Relaxed structures: amorphous SiO2/HfO2 with an oxide layer of 75% Nd and 25% Ti

Each slab has the added oxide between SiO2 below and HfO2 above. Learned potentials melted, quenched and relaxed it. DFT then relaxed only its middle, for up to 12 steps.

A slab (Hf24Nd6O109Si24Ti2), relaxed in r2SCAN:
165
Lattice="10.5 0 0 0 10.5 0 0 0 29" pbc="T T F"
O 5.545 3.432 5.222
O 0.218 3.483 5.217
O 7.656 1.917 5.29
O 2.867 2.865 5.255
O 0.972 0.906 5.353
O 0.403 8.743 5.41
O 8.999 10.304 5.41
O 10.279 6.094 5.527
O 8.203 4.44 5.626
Si 1.363 2.436 5.744
Si 7.058 3.302 5.838
O 2.228 7.192 5.94
Si 0.024 10.211 5.932
Si 9.795 4.607 5.977
Si 4.264 2.882 6.101
Si 7.805 0.562 6.155
Si 0.621 7.326 6.15
O 6.435 10.212 6.151
O 4.045 9.175 6.4
O 4.459 1.349 6.63
Si 3.308 7.849 6.949
Si 5.028 10.358 6.933
O 4.31 6.599 7.239
O 1.403 2.57 7.365
O 6.815 3.069 7.409
O 4.238 3.925 7.358
O 10.083 4.404 7.589
O 0.079 10.281 7.569
O 8.265 0.832 7.7
O 0.199 7.421 7.735
O 2.075 5.135 7.77
Si 3.682 5.298 7.992
Si 1.043 3.939 8.165
O 2.537 8.238 8.337
O 5.268 10.115 8.512
Si 9.358 0.05 8.621
Si 7.114 3.406 8.913
Si 1.17 7.73 9.021
O 8.63 3.085 9.348
O 6.907 4.998 9.258
O 8.691 9.255 9.254
O 3.874 5.283 9.612
O 0.717 3.704 9.742
O 10.044 0.98 9.758
O 6.118 2.567 9.825
O 0.768 6.583 10.031
O 0.864 8.986 10.149
O 3.226 10.218 10.084
Si 4.861 10.167 10.095
Si 9.721 3.679 10.359
Nd 9.342 7.708 10.693
O 5.3 8.712 10.705
O 9.041 5.125 10.839
Si 7.366 5.226 10.798
O 5.13 0.895 11.12
O 7.046 6.779 11.147
Si 3.768 5.08 11.222
Ti 2.019 9.859 11.278
Si 10.127 1.024 11.36
Si 5.698 2.53 11.414
O 4.304 3.533 11.603
O 9.736 2.637 11.659
O 6.865 4.041 11.734
O 1.205 0.909 11.81
Si 5.705 7.574 11.793
O 2.279 5.134 11.861
O 4.628 6.327 11.867
O 9.224 10.405 12.057
O 9.112 7.388 12.922
O 2.721 9.255 12.893
O 6.115 2.123 12.952
O 6.111 8.256 13.18
Si 1.596 5.439 13.329
O 10.469 5.135 13.488
O 1.534 7.06 13.513
Nd 8.188 2.908 13.627
Nd 3.524 2.209 13.709
Si 9.318 6.212 14.007
Si 1.949 8.492 14.142
Nd 8.856 9.422 14.13
O 2.389 4.484 14.32
O 8.075 5.212 14.317
O 9.555 1.093 14.648
O 0.698 9.448 14.571
O 4.7 0.667 15.065
O 1.699 2.003 15.246
Nd 5.306 8.839 15.257
O 4.424 3.33 15.389
O 9.521 7.126 15.357
O 2.973 8.11 15.354
O 7.167 3.1 15.572
Ti 0.55 0.763 15.748
O 7.319 10.042 15.834
O 6.02 6.78 15.965
Hf 5.622 1.989 16.208
Hf 6.943 5.118 16.175
Nd 2.533 3.924 16.623
O 1.222 6.024 16.681
O 1.761 10.273 16.823
Hf 10.047 6.896 17.287
Hf 2.774 7.381 17.3
O 9.865 1.192 17.363
O 8.601 5.435 17.391
O 9.541 8.879 17.543
O 5.866 4.234 17.612
O 3.674 5.694 17.649
Hf 8.107 10.457 17.619
O 4.245 1.922 17.736
O 4.099 8.967 17.666
O 6.814 1.495 17.965
Hf 2.806 0.552 18.252
O 1.672 2.342 18.297
O 1.249 7.809 18.472
O 6.968 9.297 18.7
Hf 10.476 1.872 19.221
Hf 4.992 5.333 19.203
O 6.583 6.562 19.208
Hf 5.26 8.744 19.331
Hf 5.58 2.292 19.382
Hf 8.122 5.263 19.377
Hf 0.004 9.041 19.39
O 1.304 0.082 19.543
O 9.372 6.997 19.6
O 9.208 0.173 19.708
O 9.413 3.563 19.697
O 4.315 0.113 19.751
O 4.065 3.597 19.805
O 4.033 7.133 19.784
O 6.722 3.845 19.888
O 0.05 1.862 21.435
O 5.299 1.861 21.433
O 0.052 5.362 21.436
O 5.302 5.363 21.435
O 0.051 8.861 21.434
O 5.302 8.861 21.436
O 2.773 1.86 21.629
O 8.023 1.859 21.629
O 2.772 5.358 21.63
O 8.024 5.358 21.63
O 2.773 8.857 21.63
O 8.023 8.859 21.63
Hf 3.886 0.109 21.918
Hf 9.137 0.109 21.917
Hf 3.887 3.608 21.918
Hf 9.138 3.608 21.919
Hf 3.888 7.108 21.92
Hf 9.137 7.11 21.919
Hf 1.301 1.857 23.018
Hf 6.55 1.857 23.019
Hf 1.301 5.357 23.021
Hf 6.552 5.357 23.02
Hf 1.302 8.856 23.02
Hf 6.551 8.857 23.019
O 0.005 0.111 23.392
O 2.446 0.107 23.441
O 5.255 0.112 23.391
O 7.696 0.107 23.441
O 0.005 3.611 23.393
O 2.447 3.607 23.444
O 5.255 3.611 23.39
O 7.697 3.607 23.443
O 0.004 7.112 23.395
O 2.446 7.105 23.443
O 5.254 7.111 23.394
O 7.696 7.106 23.442

A slab (Hf24Nd6O109Si24Ti2), relaxed in r2SCAN:
165
Lattice="10.5 0 0 0 10.5 0 0 0 29" pbc="T T F"
O 1.528 5.65 5.158
O 10.086 7.745 5.258
O 7.409 8.107 5.346
O 4.692 8.739 5.299
O 2.846 0.21 5.407
O 0.362 1.265 5.433
O 2.357 2.89 5.359
O 3.949 4.829 5.783
Si 0.961 7.053 5.84
O 2.122 8.178 5.778
O 8.904 10.155 5.827
Si 1.901 1.433 5.921
Si 2.369 4.428 5.913
Si 8.849 8.543 5.979
Si 3.306 9.261 6.005
O 8.444 2.309 6.059
O 6.804 4.389 6.072
Si 5.981 8.136 6.109
Si 9.491 1.085 6.279
Si 5.364 5.053 6.553
O 5.612 6.641 6.593
Si 8.04 3.655 6.882
O 9.398 4.539 7.134
O 1.598 4.3 7.368
O 0.579 6.617 7.357
O 6.166 9.104 7.417
O 1.927 1.31 7.554
O 8.875 8.168 7.553
O 3.611 9.394 7.605
O 9.86 1.13 7.866
Si 0.256 5.11 7.872
O 5.057 4.369 7.984
O 7.438 3.297 8.359
Si 4.966 9.235 8.496
Si 0.757 1.27 8.671
Si 6.05 3.731 9.112
Si 9.02 8.005 9.118
O 8.149 6.68 9.392
O 0.289 5.013 9.47
O 4.936 7.908 9.45
O 5.077 10.489 9.509
O 0.888 2.541 9.642
O 0.527 0.058 9.754
O 8.534 9.407 9.793
O 10.441 7.73 9.857
O 6.256 5.071 10.099
O 5.436 2.724 10.156
Si 1.14 3.953 10.405
Si 9.646 10.303 10.583
Si 7.413 6.039 10.655
O 2.65 4.212 10.765
O 8.87 1.175 11.005
Si 5.124 7.662 11.042
Si 4.975 0.147 11.105
O 6.667 7.266 11.423
Si 0.336 7.831 11.432
O 8.309 5.133 11.611
O 1.898 7.893 11.647
O 3.718 0.971 11.68
O 4.206 6.534 11.709
O 6.385 0.53 11.803
O 0.306 4.057 11.837
Nd 4.624 4.158 11.844
O 4.806 9.109 11.779
O 10.14 9.329 11.861
Si 7.72 1.409 12.158
O 10.208 6.631 12.348
Si 9.67 5.073 12.477
O 7.247 2.808 12.81
Si 3.23 1.322 13.221
Hf 2.948 7.318 13.258
O 8.388 0.721 13.452
O 1.647 1.171 13.469
O 3.464 2.933 13.456
O 9.455 4.318 13.891
O 5.182 4.952 14.227
Nd 6.159 9.71 14.169
Nd 10.398 10.249 14.183
O 4.228 0.663 14.294
O 2.07 5.942 14.334
O 4.738 7.558 14.31
O 1.872 8.601 14.332
Nd 1.255 3.437 14.443
O 8.256 8.764 14.542
Hf 8.241 2.61 14.721
Si 5.345 6.278 15.135
O 10.059 1.976 15.168
O 9.854 6.658 15.269
O 6.856 1.165 15.512
Nd 5.006 2.759 15.525
O 6.862 6.609 15.727
Hf 1.151 7.268 15.718
Ti 8.496 7.684 15.925
O 7.178 3.782 15.976
O 2.823 3.577 16.175
O 0.001 9.027 16.158
O 5.459 9.455 16.235
O 4.691 5.987 16.654
O 2.39 7.79 17.224
O 8.17 9.024 17.337
O 1.135 5.614 17.429
Hf 6.679 10.497 17.418
O 4.883 1.281 17.461
Hf 6.867 5.207 17.514
O 8.706 6.154 17.481
Nd 3.428 9.884 17.539
O 1.338 0.594 17.623
O 8.572 1.029 17.645
Hf 3.218 4.816 17.665
Hf 10.006 9.996 17.856
O 5.177 3.88 17.972
Ti 9.938 5.056 18.28
O 10.487 3.219 18.625
O 8.116 4.045 18.646
O 5.623 9.272 18.737
O 2.914 3.315 18.978
Hf 1.462 1.888 19.149
Hf 1.576 7.343 19.12
O 0.127 8.642 19.064
Hf 8.617 2.218 19.206
Hf 4.785 2.263 19.174
O 6.331 6.168 19.266
Hf 4.899 7.575 19.34
O 6.698 1.34 19.472
O 3.305 6.023 19.464
O 3.126 8.607 19.489
O 3.276 0.891 19.635
O 10.188 0.85 19.695
O 10.448 5.943 19.709
O 1.479 2.047 21.313
O 4.98 2.046 21.315
O 8.482 2.049 21.314
O 1.482 7.296 21.312
O 4.981 7.296 21.309
O 8.48 7.298 21.312
O 1.484 4.77 21.508
O 4.983 4.769 21.509
O 8.482 4.771 21.508
O 1.487 10.021 21.51
O 4.983 10.019 21.51
O 8.482 10.021 21.509
Hf 3.235 0.635 21.8
Hf 6.733 0.635 21.799
Hf 10.235 0.634 21.797
Hf 3.233 5.884 21.796
Hf 6.733 5.885 21.796
Hf 10.233 5.885 21.794
Hf 1.483 3.298 22.897
Hf 4.983 3.299 22.899
Hf 8.483 3.299 22.897
Hf 1.484 8.548 22.896
Hf 4.982 8.547 22.896
Hf 8.482 8.549 22.896
O 3.231 2.007 23.269
O 6.733 2.006 23.269
O 10.233 2.002 23.269
O 3.233 4.447 23.326
O 6.733 4.447 23.323
O 10.233 4.444 23.32
O 3.235 7.256 23.266
O 6.731 7.255 23.266
O 10.232 7.253 23.267
O 3.233 9.697 23.328
O 6.733 9.696 23.325
O 10.233 9.693 23.32

A slab (Hf24Nd6O109Si24Ti2), relaxed in r2SCAN:
165
Lattice="10.5 0 0 0 10.5 0 0 0 29" pbc="T T F"
O 2.196 9.582 5.004
O 3.457 1.497 5.143
O 4.907 9.695 5.162
O 2.229 6.995 5.289
O 3.56 4.339 5.386
O 10.252 8.343 5.519
Si 3.481 10.419 5.574
Si 1.383 8.343 5.722
O 7.583 8.795 5.774
Si 3.714 2.834 6.073
Si 2.72 5.62 6.052
Si 6.082 9.27 6.239
O 10.402 2.577 6.284
O 9.355 0.16 6.359
O 1.267 4.969 6.373
Si 9.071 9.065 6.43
O 5.261 2.635 6.593
Si 0.986 3.529 7.047
O 6.335 0.138 7.054
Si 9.438 1.567 7.139
O 5.471 8.047 7.102
O 2.467 2.821 7.17
O 3.37 10.364 7.214
O 7.912 2.169 7.292
O 3.667 6.087 7.299
O 1.453 8.596 7.328
Si 6.341 1.71 7.409
O 9.073 8.654 8.018
Si 4.519 7.212 8.111
Si 2.511 9.425 8.232
O 0.241 3.894 8.421
O 10.253 1.353 8.533
O 9.43 6.233 8.759
O 3.45 8.221 8.822
O 5.864 1.694 8.965
O 5.283 6.375 9.244
Si 8.988 7.683 9.297
O 1.772 10.296 9.362
Si 10.465 5.149 9.456
O 1.317 6.044 9.721
Si 0.727 1.004 9.767
O 7.526 7.441 9.915
O 4.717 10 10.158
Si 5.251 1.042 10.309
O 1.597 2.262 10.291
O 3.195 4.51 10.533
Si 6.247 6.652 10.519
O 9.896 8.382 10.456
O 4.128 2.074 10.835
O 10.209 0.5 10.912
O 9.993 4.596 10.899
Si 2.454 5.932 10.864
Si 2.828 2.99 11.084
O 3.13 7.416 11.06
Si 4.209 8.733 11.15
O 5.567 7.868 11.414
O 6.404 1.103 11.456
Si 9.664 9.599 11.534
O 6.504 5.5 11.584
O 8.061 9.613 11.842
O 3.491 9.512 12.335
O 1.885 5.801 12.386
Si 9.67 4.682 12.547
Si 7.037 0.139 12.629
O 2.506 3.172 12.642
O 8.564 3.544 12.89
O 9.313 6.211 12.934
O 10.409 9.413 12.908
Nd 6.276 3.484 13.185
Nd 1.677 8.158 13.312
Nd 7.318 7.253 13.356
O 6.035 9.632 13.406
O 0.427 4.082 13.475
Si 2.126 4.566 13.539
O 7.706 1.074 13.719
O 4.847 1.628 13.828
O 3.844 4.827 13.937
Ti 4.253 10.497 13.975
Nd 9.849 1.898 14.425
O 3.649 7.704 14.535
O 2.439 10.159 14.478
O 6.868 5.213 14.569
O 1.863 5.458 14.976
Ti 3.717 6.128 15.323
O 7.231 7.765 15.539
O 0.748 8.201 15.695
O 4.692 10.003 15.72
O 9.393 10.21 15.67
O 0.835 2.334 16.035
O 8.258 2.265 16.023
Nd 7.05 10.33 16.042
Hf 2.831 9.165 16.216
Hf 7.081 5.897 16.389
Si 10.497 9.435 16.509
O 5.093 6.177 16.591
Nd 0.75 6.004 16.92
O 2.903 7.18 16.929
O 1.292 10.259 17.058
O 8.928 6.455 17.208
O 7.089 4.219 17.797
Hf 1.115 2.418 17.912
Hf 8.323 2.577 17.915
O 2.531 3.886 17.895
O 10.112 3.903 17.993
O 9.86 8.926 17.979
O 3.693 9.381 18.04
O 6.633 8.968 18.085
O 7.115 1.023 18.235
Hf 4.688 7.574 18.252
O 6.499 6.569 18.619
O 9.844 1.36 18.663
Hf 8.242 7.712 18.682
O 1.1 5.999 19.172
O 1.727 0.989 19.362
O 3.855 6.429 19.48
Hf 3.007 4.691 19.648
Hf 10.439 10.19 19.64
Hf 6.72 4.858 19.715
Hf 6.407 10.293 19.692
Hf 10.133 4.873 19.809
Hf 3.224 10.274 19.775
O 4.826 0.918 19.862
O 8.553 6.21 19.983
O 8.303 3.569 20.119
O 4.927 3.953 20.12
O 8.468 9.221 20.133
O 4.971 8.807 20.164
O 1.458 9.036 20.199
O 1.286 3.624 20.266
O 3.152 10.107 21.838
O 6.655 10.107 21.84
O 10.156 10.108 21.838
O 3.155 4.858 21.857
O 6.658 4.86 21.856
O 10.156 4.859 21.856
O 3.16 2.334 22.046
O 6.659 2.336 22.048
O 10.158 2.337 22.047
O 3.157 7.582 22.041
O 6.657 7.581 22.04
O 10.156 7.581 22.039
Hf 1.409 3.45 22.342
Hf 4.908 3.45 22.343
Hf 8.408 3.452 22.342
Hf 1.407 8.699 22.323
Hf 4.907 8.698 22.322
Hf 8.408 8.697 22.323
Hf 3.158 0.86 23.425
Hf 6.659 0.862 23.427
Hf 10.158 0.862 23.426
Hf 3.157 6.119 23.436
Hf 6.656 6.118 23.437
Hf 10.157 6.117 23.436
O 1.405 4.826 23.811
O 4.907 4.826 23.811
O 8.406 4.826 23.812
O 1.408 10.073 23.791
O 4.906 10.073 23.789
O 8.41 10.071 23.791
O 1.409 2.011 23.862
O 4.91 2.011 23.865
O 8.408 2.01 23.864
O 1.406 7.267 23.856
O 4.907 7.268 23.858
O 8.406 7.267 23.858

A slab (Hf24Nd6O109Si24Ti2), relaxed in r2SCAN:
165
Lattice="10.5 0 0 0 10.5 0 0 0 30" pbc="T T F"
O 2.8 1.732 5.469
O 3.78 4.45 5.563
O 2.109 9.531 5.702
O 5.702 6.305 5.818
O 2.849 6.98 5.894
Si 4.111 5.93 6.213
Si 3.501 2.99 6.252
O 8.087 7.658 6.288
Si 2.239 0.499 6.4
Si 1.842 8.138 6.543
O 0.204 7.961 6.6
O 4.866 2.257 6.742
O 8.111 5.045 6.69
Si 7.133 6.383 6.69
O 0.777 1.049 6.827
O 9.102 10.183 6.805
O 8.94 2.442 7.115
Si 9.228 8.556 7.057
Si 9.775 1.052 7.414
O 2.535 3.349 7.516
O 3.264 0.193 7.681
Si 8.142 3.76 7.715
O 4.159 5.885 7.837
O 6.579 3.515 7.993
O 2.259 8.384 8.112
Si 5.511 2.351 8.216
O 6.653 6.576 8.232
O 4.837 8.443 8.246
O 8.918 8.432 8.648
Si 3.508 9.333 8.575
Si 5.133 6.892 8.68
O 6.283 1.079 8.862
O 9.939 0.973 9.034
Si 2.794 3.078 9.085
O 8.663 4.085 9.226
O 4.367 2.756 9.285
O 1.859 1.759 9.544
O 2.39 4.347 10.014
Si 0.655 0.78 10.116
Si 9.173 9.108 10.066
O 3.256 9.372 10.189
O 0.235 9.642 10.246
O 5.13 6.706 10.265
Si 6.877 0.856 10.448
O 7.999 10.162 10.405
O 7.706 2.223 10.797
Si 8.451 3.64 10.753
O 2.175 6.877 10.897
O 8.905 7.735 10.865
Si 2.444 5.3 11.322
Si 2.785 8.327 11.368
O 9.916 3.587 11.471
O 5.822 0.588 11.613
O 7.638 4.717 11.648
O 0.826 1.041 11.728
Si 4.904 6.563 11.868
O 3.913 5.286 12.041
Ti 8.059 6.782 12.07
O 4.09 7.931 12.291
O 1.806 9.093 12.374
O 1.461 4.775 12.483
Si 10.4 4.47 12.761
O 9.648 5.964 12.751
O 6.213 6.437 12.751
Si 1.185 10.492 12.906
O 8.255 8.014 13.309
O 10.38 10.107 13.775
O 2.34 0.603 13.911
Nd 5.393 0.561 13.916
Nd 7.481 4.17 14.007
O 9.877 3.845 14.142
O 7.299 1.9 14.241
Ti 9.478 7.088 14.463
O 0.616 6.538 14.979
O 8.202 6.056 15.101
O 4.62 2.225 15.276
Si 10.288 9.851 15.397
Si 2.531 0.142 15.498
O 9.341 8.591 15.693
O 3.941 9.896 15.654
O 1.355 9.512 15.807
O 6.683 10.267 15.834
O 2.491 4.626 15.936
Nd 2.738 6.966 15.915
Hf 7.877 1.322 16.015
O 9.724 0.688 16.066
O 8.04 3.544 16.34
O 2.248 1.399 16.475
Hf 3.602 3.196 16.634
Nd 0 4.792 16.671
Nd 7.21 7.904 16.768
O 5.426 4.241 17.014
O 5.062 6.936 17.077
Si 6.83 3.559 17.429
O 8.722 6.314 17.509
O 1.467 6.532 17.567
O 6.728 1.955 17.68
Nd 5.091 0.227 17.885
O 0.48 2.811 18.216
O 3.648 2.149 18.427
O 6.921 9.459 18.471
Hf 1.635 1.145 18.572
O 3.101 9.965 18.69
O 0.207 10.305 18.746
O 7.119 4.355 18.819
O 3.398 4.638 18.77
Hf 5.112 5.837 18.793
O 10.449 5.13 19.169
Hf 8.581 6.031 19.427
Hf 1.892 6.055 19.439
O 6.673 6.948 19.536
O 3.768 7.081 19.615
O 9.03 7.792 20.094
O 8.821 2.302 20.206
O 1.785 2.192 20.331
Hf 3.669 3.212 20.339
Hf 0.03 3.356 20.253
O 1.4 7.765 20.267
O 5.376 2.09 20.382
Hf 3.257 8.911 20.381
Hf 7.107 8.851 20.35
Hf 10.443 9.256 20.376
Hf 7.07 3.116 20.566
O 5.202 9.593 20.727
O 5.213 4.671 20.758
O 1.787 4.678 20.923
O 8.619 10.081 20.94
O 8.608 4.71 20.965
O 1.732 10.132 20.981
O 3.463 3.526 22.544
O 6.963 3.524 22.546
O 10.462 3.526 22.547
O 3.463 8.774 22.544
O 6.962 8.775 22.545
O 10.461 8.776 22.544
O 3.463 0.801 22.74
O 6.963 0.802 22.742
O 10.463 0.803 22.741
O 3.463 6.052 22.742
O 6.964 6.051 22.741
O 10.464 6.054 22.738
Hf 1.712 4.94 23.029
Hf 5.213 4.94 23.029
Hf 8.713 4.939 23.029
Hf 1.712 10.19 23.026
Hf 5.213 10.189 23.029
Hf 8.712 10.191 23.029
Hf 3.463 2.275 24.127
Hf 6.963 2.277 24.13
Hf 10.463 2.275 24.13
Hf 3.463 7.525 24.129
Hf 6.964 7.524 24.128
Hf 10.463 7.524 24.127
O 1.716 3.57 24.501
O 5.209 3.57 24.502
O 8.71 3.571 24.503
O 1.711 8.82 24.5
O 5.212 8.819 24.502
O 8.711 8.82 24.502
O 1.712 1.129 24.552
O 5.213 1.129 24.553
O 8.713 1.131 24.554
O 1.712 6.379 24.554
O 5.214 6.379 24.553
O 8.715 6.379 24.554

A slab (Hf24Nd6O109Si24Ti2), relaxed in r2SCAN:
165
Lattice="10.5 0 0 0 10.5 0 0 0 30" pbc="T T F"
O 2.996 5.014 5.458
O 5.246 6.572 5.799
O 5.366 3.873 5.859
Si 4.455 5.193 6.161
O 0.257 4.085 6.423
O 7.318 8.254 6.394
Si 1.819 4.564 6.526
O 7.016 1.911 6.598
O 10.146 8.079 6.748
Si 5.887 7.631 6.884
O 3.101 0.407 6.98
O 2.465 3.141 7.047
Si 5.922 2.995 7.119
O 4.772 8.794 7.137
O 1.563 6.036 7.189
Si 8.675 8.676 7.232
O 8.685 10.321 7.28
Si 8.118 1.306 7.632
Si 0.922 7.451 7.628
O 2.119 8.527 7.566
Si 3.167 1.871 7.728
O 9.255 2.443 7.743
Si 3.418 9.474 7.713
O 4.248 5.209 7.819
O 4.739 2.2 7.876
Si 10.026 3.853 7.876
O 6.521 4.073 8.21
O 9.201 5.213 8.277
O 6.17 6.789 8.257
Si 5.619 5.339 8.73
O 8.483 7.932 8.657
O 7.323 1.287 9.047
O 0.644 3.569 9.03
O 0.328 7.123 9.122
O 2.486 1.594 9.183
Si 9.276 6.598 9.176
O 3.622 9.763 9.315
Si 2.864 0.379 10.169
O 9.368 0.245 10.258
O 5.192 5.25 10.255
Si 7.815 0.711 10.516
O 1.463 10.131 10.455
Si 0.79 3.496 10.635
O 8.527 6.268 10.558
O 6.824 9.987 10.909
O 2.01 4.538 10.977
Si 0.214 0.362 11.13
O 0.684 1.958 11.313
O 3.629 1.023 11.414
O 10.02 4.197 11.371
Si 5.225 4.816 11.812
O 7.941 1.644 11.87
O 5.018 3.229 12.028
Si 7.882 6.366 12.037
Ti 2.284 5.878 12.225
O 6.673 5.325 12.311
O 1.804 7.676 12.252
O 7.481 7.872 12.334
Si 6.648 9.242 12.351
O 0.085 10.029 12.53
Si 3.956 2.105 12.606
O 4.045 5.626 12.609
O 5.133 8.944 12.779
Si 10.005 4.67 12.912
O 9.027 5.939 13.087
O 2.703 2.883 13.244
Si 1.133 8.85 13.224
O 0.986 5.294 13.373
Si 7.826 1.279 13.501
O 7.343 10.197 13.475
O 2.247 9.938 13.743
O 4.554 1.2 13.794
O 9.751 3.555 13.986
Nd 1.046 1.702 14.284
O 6.998 2.378 14.308
O 0.249 8.127 14.345
Hf 4.258 9.772 14.328
O 9.182 1.044 14.446
O 3.33 8.17 15.537
Nd 9.286 9.439 15.615
O 2.767 5.475 15.737
O 5.553 10.009 15.722
Nd 4.357 3.616 15.776
Nd 0.331 5.571 15.79
O 5.233 6.149 15.944
O 7.423 8.072 15.888
Nd 8.358 2.994 16.004
O 8.38 5.405 16.142
O 2.83 2.014 16.164
O 0.297 3.073 16.204
Si 3.707 6.716 16.239
O 0.95 0.007 16.291
Ti 7 6.548 16.598
O 6.325 3.571 16.989
O 0.77 7.463 17.012
Hf 2.157 9.056 17.339
O 8.038 10.438 17.311
Hf 1.305 1.855 17.403
Hf 6.119 9.504 17.519
O 3.427 7.075 17.8
O 4.054 9.567 17.849
O 4.085 4.138 18.153
O 6.339 7.458 18.174
O 10.258 4.926 18.283
O 9.991 1.307 18.406
O 9.048 7.717 18.475
O 6.054 0.83 18.575
O 1.902 0.224 18.669
Hf 5.998 3.784 18.924
Hf 0.323 6.842 18.941
Hf 8.096 0.589 19.201
O 7.745 2.722 19.229
O 1.968 2.618 19.28
O 1.672 8.368 19.268
O 7.279 5.287 19.366
Nd 4.029 0.743 19.534
O 7.19 9.352 19.709
Hf 9.07 4.237 19.77
Hf 3.46 7.55 19.832
Hf 7.716 7.452 19.809
Hf 3.046 4.26 19.88
O 1.919 5.896 19.901
Hf 0.566 0.887 20.053
O 9.777 9.96 20.343
O 4.686 2.872 20.353
O 4.49 5.881 20.373
O 10.036 2.6 20.52
O 9.524 6.149 20.457
O 4.369 9.241 20.467
O 3.142 0.796 22.049
O 8.393 0.796 22.038
O 3.143 4.275 22.047
O 8.394 4.274 22.039
O 3.155 7.785 22.044
O 8.406 7.785 22.034
O 0.423 0.787 22.244
O 5.671 0.787 22.243
O 0.423 4.28 22.245
O 5.672 4.28 22.243
O 0.433 7.783 22.235
O 5.682 7.784 22.232
Hf 4.555 2.534 22.535
Hf 9.806 2.533 22.528
Hf 4.567 6.033 22.526
Hf 9.819 6.031 22.521
Hf 4.566 9.534 22.527
Hf 9.819 9.534 22.519
Hf 1.897 0.784 23.635
Hf 7.15 0.785 23.627
Hf 1.898 4.28 23.634
Hf 7.15 4.28 23.627
Hf 1.904 7.782 23.628
Hf 7.156 7.783 23.619
O 3.192 2.536 24.016
O 8.443 2.535 24.007
O 3.201 6.032 23.998
O 6.011 6.038 24.048
O 8.451 6.032 23.99
O 3.2 9.536 24
O 6.012 9.531 24.049
O 8.451 9.537 23.988
O 0.749 2.533 24.058
O 6.001 2.535 24.056
O 0.76 6.036 24.052
O 0.759 9.53 24.051
